Relaxed structures from a DFT study of an O vacancy near the interface of HfO2/SiO2 on Si(001)

They can include metastable forms and reference structures, such as a clean host or a free molecule. Learned potentials proposed many of the starting structures, and made any amorphous part.

A periodic cell (H8Hf66O259Si244, charge +1, net moment 1 μB), relaxed in HSE06:
577
Lattice="10.8885 10.8885 0 -10.8885 10.8885 0 1.0762 -0.3654 37.9438" pbc="T T T"
O -8.053 13.592 0.128
O -2.537 8.12 0.188
Si -1.412 9.293 0.246
Si 4.195 14.64 0.202
O -2.551 19.007 0.217
Si 1.664 12.7 0.29
Si -6.884 14.729 0.275
Si -1.374 20.124 0.269
Si 1.581 1.711 0.426
Si 2.014 7.07 0.371
Si -6.762 9.388 0.421
Si 4.133 9.391 0.42
Si 2.062 17.916 0.368
Si -3.681 7.022 0.52
Si -3.38 12.741 0.531
Si -3.683 17.884 0.519
Si -1.676 14.51 0.593
Si -1.627 3.625 0.705
Si 7.7 12.683 0.678
Si 0.263 8.183 1.533
Si 0.297 19.008 1.549
Si -8.047 10.936 1.613
Si 2.853 10.992 1.552
Si 5.744 13.582 1.646
Si -5.212 13.693 1.647
Si 3.144 16.3 1.633
Si 3.036 5.47 1.706
Si -2.396 10.947 1.663
Si -2.564 5.429 1.815
Si -5.23 8.233 1.772
Si 5.654 8.215 1.769
Si 8.581 10.857 1.786
Si 0.178 13.693 1.784
Si -2.563 16.29 1.802
Si 0.161 2.765 1.913
Si -1.073 6.829 2.995
Si -9.328 9.523 2.999
Si -3.815 9.614 3.039
Si 1.558 9.579 2.958
Si 4.305 12.241 2.97
Si -6.597 12.272 2.963
Si 1.638 15.056 3.02
Si -1.071 17.679 2.994
Si -3.93 4.092 3.138
Si 1.607 4.175 3.093
Si -6.503 6.78 3.1
Si 4.358 6.805 3.12
Si 7.07 9.565 3.074
Si -1.053 12.214 3.119
Si -3.951 15.01 3.148
Si -1.038 1.284 3.241
Si -2.505 2.706 4.436
Si 0.235 5.507 4.435
Si -7.939 8.172 4.365
Si -2.455 8.193 4.362
Si 2.929 8.214 4.356
Si -5.231 10.935 4.374
Si 5.661 10.91 4.392
Si -7.919 13.633 4.384
Si -2.499 13.608 4.393
Si 2.971 13.63 4.354
Si 0.271 16.375 4.407
Si -2.443 19.045 4.38
Si -5.21 5.455 4.52
Si -10.571 10.822 4.523
Si 0.277 10.864 4.456
Si -5.223 16.367 4.531
Si -6.568 9.54 5.737
Si -1.113 14.982 5.738
Si -1.126 4.1 5.764
Si 4.287 4.09 5.802
Si -3.798 6.839 5.78
Si 1.592 6.868 5.762
Si -1.118 9.522 5.775
Si 4.307 9.54 5.753
Si -9.235 12.263 5.795
Si -3.866 12.27 5.754
Si 1.635 12.268 5.76
Si 7.007 12.259 5.777
Si 4.282 14.97 5.79
Si -3.802 17.723 5.801
Si 1.601 17.733 5.766
Si -1.118 20.384 5.801
Si 0.243 2.732 7.12
Si 2.934 5.486 7.117
Si -5.197 8.19 7.117
Si 0.232 8.176 7.148
Si 5.687 8.192 7.128
Si -2.497 10.899 7.095
Si 2.974 10.912 7.141
Si 8.391 10.89 7.105
Si -5.21 13.626 7.127
Si 0.243 13.621 7.109
Si 5.663 13.623 7.133
Si -2.456 16.334 7.143
Si 2.939 16.361 7.121
Si -2.469 5.457 7.151
Si -7.893 10.901 7.152
Si 0.241 19.043 7.159
Si -1.145 1.368 8.462
Si -3.863 4.091 8.484
Si 1.587 4.125 8.472
Si -6.566 6.813 8.474
Si -1.118 6.819 8.518
Si 4.319 6.814 8.479
Si -9.285 9.531 8.486
Si 1.597 9.539 8.485
Si -3.832 9.552 8.479
Si 7.051 9.552 8.489
Si -6.534 12.27 8.508
Si -1.143 12.258 8.457
Si 4.336 12.271 8.509
Si -3.852 14.976 8.484
Si 1.586 15.006 8.473
Si -1.116 17.694 8.523
Si -2.516 2.713 9.84
Si 2.982 2.788 9.813
Si 5.676 5.449 9.844
Si -5.216 5.451 9.848
Si -7.908 8.182 9.846
Si 2.976 8.187 9.844
Si 0.192 10.875 9.814
Si 11.084 10.871 9.811
Si -2.511 13.599 9.842
Si 2.975 13.676 9.822
Si 0.235 5.45 9.867
Si -2.497 8.184 9.861
Si 8.391 8.179 9.861
Si -5.162 10.913 9.855
Si 5.716 10.916 9.855
Si 0.237 16.33 9.872
Si 1.588 1.385 11.051
Si 1.584 12.272 11.059
Si -1.18 4.093 11.177
Si -3.877 6.824 11.203
Si 1.608 6.826 11.201
Si 7.011 6.822 11.203
Si -6.506 9.538 11.182
Si -1.16 9.543 11.248
Si 4.378 9.539 11.184
Si 9.73 9.541 11.246
Si -1.177 14.977 11.183
Si 1.61 17.711 11.202
Si 4.341 4.108 11.251
Si -3.834 12.249 11.272
Si 7.048 12.252 11.27
Si 4.338 14.998 11.255
Si 0.196 2.658 12.409
Si -7.897 10.978 12.382
Si 2.989 10.977 12.387
Si 0.196 13.545 12.419
Si -2.529 5.469 12.555
Si 2.988 5.519 12.586
Si -5.184 8.184 12.619
Si 0.24 8.176 12.562
Si 5.703 8.183 12.617
Si -5.19 13.62 12.639
Si 5.697 13.622 12.642
Si -2.528 16.356 12.556
Si 2.986 16.407 12.592
Si 0.241 19.063 12.56
Si -2.535 10.851 12.684
Si 8.351 10.852 12.678
Si 1.55 4.048 13.685
Si -9.199 9.608 13.72
Si 1.688 9.607 13.725
Si 1.55 14.935 13.692
Si -1.14 6.821 13.914
Si -6.59 12.207 13.911
Si -1.082 12.214 13.911
Si 4.298 12.207 13.914
Si 9.806 12.215 13.903
Si -1.139 17.709 13.913
Si -3.857 4.129 14.004
Si -6.616 6.927 14.033
Si 4.271 6.926 14.032
Si -3.857 15.016 14.003
Si -3.864 9.483 14.137
Si 7.024 9.483 14.134
Si 2.636 2.522 15.046
Si 0.062 5.181 15.047
Si 0.579 0.187 15.137
Si 0.579 11.074 15.143
Si 2.636 13.409 15.052
Si 0.061 16.071 15.05
Si -2.147 2.97 15.164
Si -7.592 8.782 15.2
Si 3.296 8.781 15.202
Si -5.773 10.407 15.213
Si 5.117 10.406 15.213
Si -2.148 13.86 15.167
Si -5.017 5.77 15.298
Si 5.871 5.769 15.296
Si 8.258 7.848 15.449
Si -2.631 7.848 15.453
O 1.58 1.396 15.578
O -1.031 4.084 15.645
O 1.582 12.282 15.583
O -1.033 14.975 15.648
O 7.079 6.767 15.748
O -3.809 6.767 15.752
H 0.846 5.801 16.137
H 0.842 16.693 16.141
O 3.047 3.336 16.39
O 3.049 14.221 16.396
O 0.334 10.251 16.542
O -2.71 13.093 16.495
O 8.18 13.09 16.493
O 0.333 21.141 16.536
H -5.493 10.835 16.614
H 5.398 10.832 16.614
O 5.141 5.401 16.704
O 2.513 8.664 16.671
O 5.139 16.29 16.706
O 2.509 19.551 16.667
O -1.965 8.104 16.941
O -1.966 18.992 16.938
Si 1.304 9.37 17.517
Si 1.301 20.259 17.512
Si 2.585 3.396 17.937
Si 2.584 14.283 17.942
O -4.419 14.425 17.897
O 6.47 14.424 17.892
O -0.841 5.931 17.983
Si -3.024 13.611 17.993
Si 7.864 13.61 17.99
O -0.841 16.821 17.986
O 1.068 3.998 18.071
Si 5.317 4.645 18.11
O 1.068 14.887 18.074
Si 5.316 15.531 18.11
Si -1.084 7.52 18.183
O 0.353 8.259 18.206
Si -1.087 18.41 18.181
O 0.35 19.15 18.203
O -1.67 3.495 18.474
O -1.669 14.384 18.476
O 3.825 4.219 18.61
Si -0.389 4.508 18.632
O -8.225 12.804 18.555
O 2.66 12.804 18.562
O 3.826 15.106 18.614
Si -0.389 15.399 18.636
O -8.913 10.273 18.673
O 1.975 10.272 18.679
O -3.408 12.392 18.956
O 7.478 12.394 18.957
O -4.947 5.56 19.291
O 5.941 5.563 19.29
Si -8.828 11.662 19.502
Si 2.06 11.66 19.51
O -1.854 7.758 19.622
O -1.86 18.65 19.618
O 0.553 1.272 19.872
O 0.554 12.157 19.884
O -4.228 10.086 19.97
O 6.657 10.087 19.972
O -0.188 4.74 20.208
Si -3.359 11.444 20.247
Si 7.528 11.443 20.247
O -0.188 15.629 20.211
O -1.769 11.147 20.46
O 9.119 11.146 20.455
Si -4.527 5.186 20.809
Si -4.526 16.079 20.808
O -7.967 11.497 20.854
O 2.922 11.495 20.861
Si -0.5 1.034 21.045
O -3.086 4.541 21.105
Si -0.503 11.925 21.055
O -3.087 15.43 21.105
Si -1.698 7.99 21.221
Si -1.701 18.88 21.217
Hf -4.903 8.803 21.284
Hf 5.983 8.806 21.289
O -5.634 15.059 21.444
O 5.258 15.051 21.446
O -4.543 6.659 21.508
O 6.348 6.664 21.506
O -0.553 8.957 21.634
O -3.83 12.11 21.632
O 7.061 12.107 21.635
O -0.548 19.841 21.624
O 3.23 5.776 21.681
O 3.239 16.659 21.681
Hf -1.188 4.471 21.817
Hf -1.188 15.361 21.822
O -0.863 2.416 21.892
O -6.742 8.24 21.913
O 4.142 8.244 21.903
O -0.864 13.309 21.898
O -3.056 8.551 22.026
O 7.835 8.558 22.027
O -1.583 6.579 22.072
O -1.587 17.469 22.067
O 2.824 3.168 22.179
Si 3.865 4.384 22.203
O 1.545 7.726 22.157
O 2.827 14.052 22.18
Si 3.869 15.266 22.207
O 1.55 18.604 22.153
O 0.169 0.291 22.323
O 0.159 11.182 22.337
Si 3.002 7.204 22.382
Si 3.006 18.085 22.384
O -5.469 10.259 22.573
O 5.41 10.264 22.576
Hf -7.777 11.94 22.767
Hf 3.115 11.943 22.771
Hf 0.687 9.253 23.135
Hf 0.69 20.132 23.128
O 0.367 4.814 23.153
O 0.37 15.702 23.159
Hf -3.334 6.633 23.319
O -8.303 9.974 23.282
O 2.586 9.979 23.291
Hf -3.331 17.526 23.32
Hf -4.325 11.75 23.518
Hf 6.561 11.75 23.52
O -6.019 12.831 23.566
O 4.871 12.833 23.576
O 1.57 1.835 23.731
O 1.572 12.723 23.737
O -4.439 5.012 23.848
O -4.439 15.907 23.845
Hf -0.467 1.56 23.932
O 3.821 4.609 23.86
Hf -0.469 12.45 23.948
O 3.824 15.493 23.863
O -2.055 15.762 23.947
O -2.055 4.874 23.951
O -2.5 12.887 24.009
O 8.388 12.886 24.007
O 3.328 7.22 24.055
O -5.023 7.606 24.062
O 5.863 7.612 24.056
Hf -6.451 9.199 24.119
Hf 4.433 9.201 24.125
O 3.33 18.098 24.059
Hf 1.822 3.844 24.182
Hf 1.824 14.73 24.188
Hf -0.487 6.048 24.724
O 0.55 7.844 24.664
O -0.272 10.632 24.742
O 10.615 10.623 24.716
Hf -0.488 16.93 24.734
O 0.558 18.722 24.662
O -2.194 7.446 24.785
O -2.187 18.331 24.785
O -4.684 10.167 24.894
O 6.202 10.165 24.895
Hf 5.02 5.93 25.003
Hf -3.408 14.509 25.027
Hf 7.485 14.505 25.027
Hf 5.022 16.812 25.008
O -7.186 11.228 25.069
O 3.697 11.238 25.087
O 0.09 3.067 25.262
O 0.096 13.96 25.27
O 1.348 5.498 25.459
O -4.337 12.58 25.527
O 6.555 12.575 25.534
O 1.348 16.378 25.472
Hf -6.374 13.091 25.698
Hf 4.516 13.09 25.716
O 2.69 3.018 25.901
O 2.693 13.913 25.913
Hf 2.132 7.331 26.012
O -7.19 8.777 26.022
O 3.682 8.788 26.025
O -5.329 14.907 25.951
O 5.57 14.905 25.957
Hf 2.147 18.202 26.012
O -4.223 6.284 26.359
O 6.663 6.29 26.353
O 3.729 6.04 26.524
O -2.307 9.776 26.526
O 8.597 9.761 26.52
O 3.736 16.899 26.534
O -1.132 6.007 26.603
O -1.144 16.882 26.608
Hf 6.825 10.652 26.748
O 1.437 0.774 26.841
Hf -2.616 7.593 26.78
Hf 8.282 7.58 26.787
Hf -0.389 10.442 26.792
Hf 10.522 10.427 26.759
Hf -4.085 10.662 26.754
O -2.932 3.759 26.934
O 1.253 9.137 26.874
Hf -7.88 10.477 26.898
Hf 3 10.486 26.909
O 1.43 11.673 26.881
O -2.934 14.662 26.927
O 1.272 20.003 26.863
O 9.905 12.337 27.056
O -0.986 12.354 27.061
Hf 0.923 2.718 27.16
Hf 0.916 13.61 27.171
O -6.227 11.812 27.353
O 4.659 11.817 27.375
O -4.42 8.85 27.577
O 6.474 8.858 27.589
Hf -4.406 4.929 27.914
Hf -4.412 15.827 27.916
O -0.937 7.946 28.012
O -0.925 18.81 28.021
O 1.908 6.918 28.069
O 1.931 17.774 28.077
O -0.53 3.921 28.208
O -3.668 12.043 28.193
O 7.236 12.021 28.2
O -0.522 14.802 28.203
O 2.21 3.82 28.32
Hf -2.052 13.398 28.383
Hf 8.85 13.39 28.375
O 2.224 14.646 28.367
Hf 3.356 5.498 28.506
O -6.019 14.604 28.502
O 4.891 14.581 28.508
Hf 3.358 16.333 28.52
O -2.879 6.166 28.561
O -2.894 17.083 28.57
Hf -0.947 5.873 28.727
O 10.631 10.308 28.835
Hf -0.961 16.745 28.755
O -5.707 6.409 28.876
O 5.189 6.434 28.877
O -8.107 9.711 28.856
O 2.744 9.726 28.869
O -0.305 10.337 28.887
Hf 0.81 8.53 28.971
Hf 0.835 19.379 28.956
Hf -5.342 12.779 29.212
Hf 5.57 12.754 29.223
O 0.915 1.887 29.317
Hf -5.172 8.36 29.399
Hf 5.74 8.384 29.419
O 0.904 12.755 29.408
O 7.262 14.324 29.444
O -3.627 14.369 29.419
O -5.532 10.509 29.679
O 5.344 10.508 29.687
O -7.212 12.414 29.906
O 3.716 12.413 29.963
O 0.146 6.962 30.113
O 0.156 17.825 30.114
Hf 2.32 3.006 30.201
O -1.646 12.769 30.269
O 9.269 12.756 30.269
Hf 2.329 13.844 30.266
O 2.831 5.128 30.389
O -3.555 8.225 30.373
O 7.351 8.357 30.421
O 2.867 15.943 30.421
Hf -7.338 10.373 30.535
Hf 3.523 10.374 30.542
Hf 10.912 11.365 30.501
Hf -0.044 11.388 30.596
O -1.353 15.548 30.725
O -1.394 4.637 30.781
O 0.961 20.225 30.85
O -6.507 8.505 30.936
O 4.357 8.51 30.917
O 0.925 9.389 30.886
O 5.875 13.286 31.328
O -5.099 13.403 31.254
Hf -3.008 14.149 31.4
Hf 7.918 14.093 31.397
O 1.896 0.845 31.597
O 1.954 11.778 31.645
O 1.008 3.68 31.688
O 1.028 14.544 31.757
Si -3.194 8.403 31.933
Si -0.343 4.516 31.983
Si 7.689 8.408 31.995
Si -0.35 15.39 31.972
O 3.457 3.402 32.065
O -3.854 4.873 32.127
Hf 0.257 7.884 32.126
O 9.915 10.831 32.135
O -3.878 15.812 32.126
Hf 0.246 18.75 32.118
O -1.73 7.852 32.172
O 3.604 14.313 32.205
O -1.752 18.689 32.202
O 2.359 7.235 32.268
O -3.456 9.932 32.347
O -1.054 10.989 32.3
O 2.37 18.077 32.271
Hf 2.49 5.206 32.473
Si -6.125 13.483 32.519
Hf 2.495 16.057 32.504
O 0.317 5.831 32.62
O 7.483 9.914 32.555
O -3.141 12.575 32.564
Si 4.886 13.447 32.62
O 0.316 16.7 32.62
O 6.441 7.587 32.737
O -7.75 9.838 32.742
O 3.194 9.888 32.746
O 7.935 12.542 32.674
O -4.37 7.566 32.765
Si -2.533 11.142 32.928
Si 8.548 11.085 32.907
O -6.721 12.011 32.891
O 4.656 5.961 32.958
Hf -6.888 7.96 32.982
Hf 4.01 7.985 32.973
Si -8.226 11.362 33.003
O -1.302 14.529 33.02
O 4.715 16.845 33.003
O -1.186 3.652 33.132
Si -4.529 5.939 33.1
Si 6.303 5.949 33.112
Si 2.714 11.409 33.061
O 4.223 12.054 33.101
O 0.269 8.728 33.923
O 5.715 14.05 33.936
O -5.556 14.164 33.884
O 0.268 19.559 33.934
O 1.802 0.804 34.299
O 1.829 11.739 34.331
O 2.358 5.213 34.436
O -3.734 5.802 34.537
O 7.066 5.913 34.55
O 8.817 10.974 34.538
O 2.382 16.058 34.459
O -2.738 11.032 34.554
Si -1.309 14.325 34.685
Si -1.04 3.515 34.766
O 3.357 7.632 34.821
O 3.34 18.497 34.826
O 0.004 13.468 35.109
O -2.657 13.589 35.128
O 0.363 2.771 35.171
O -1.675 7.504 35.233
O 8.372 13.584 35.225
O 3.305 2.581 35.343
Si 6.424 13.7 35.323
O -1.421 15.812 35.271
O -1.693 18.378 35.27
O -1.341 4.941 35.399
Si 2.388 6.472 35.447
Si -0.165 8.165 35.356
Si 1.524 12.915 35.435
Si -5.942 13.65 35.397
Si -0.172 19 35.372
Si 1.814 1.921 35.479
Si -2.47 6.136 35.519
Si -3.325 12.166 35.545
Si -2.516 17.001 35.501
Si 2.386 17.326 35.458
Si 8.161 11.907 35.625
O 6.539 12.103 35.571
O -4.963 12.335 35.564
O 0.877 6.991 35.731
O 0.87 17.823 35.747
O -0.101 9.248 36.59
O 5.973 14.524 36.605
O -5.533 14.664 36.605
O -0.075 20.085 36.612
O 1.793 1.232 36.94
O 2.829 5.927 36.911
O 1.817 12.165 36.863
O 2.858 16.782 36.91
O -3.1 6.094 37.004
O -2.805 11.803 37.019
O -3.098 16.945 37.011
H 5.881 9.568 37.149
O 8.697 11.681 37.077
H -5.031 9.593 37.158
H -0.153 14.624 37.212
H -0.123 3.613 37.28
O 4.009 13.294 37.784
O -6.746 7.874 37.879
O 4.134 7.887 37.89
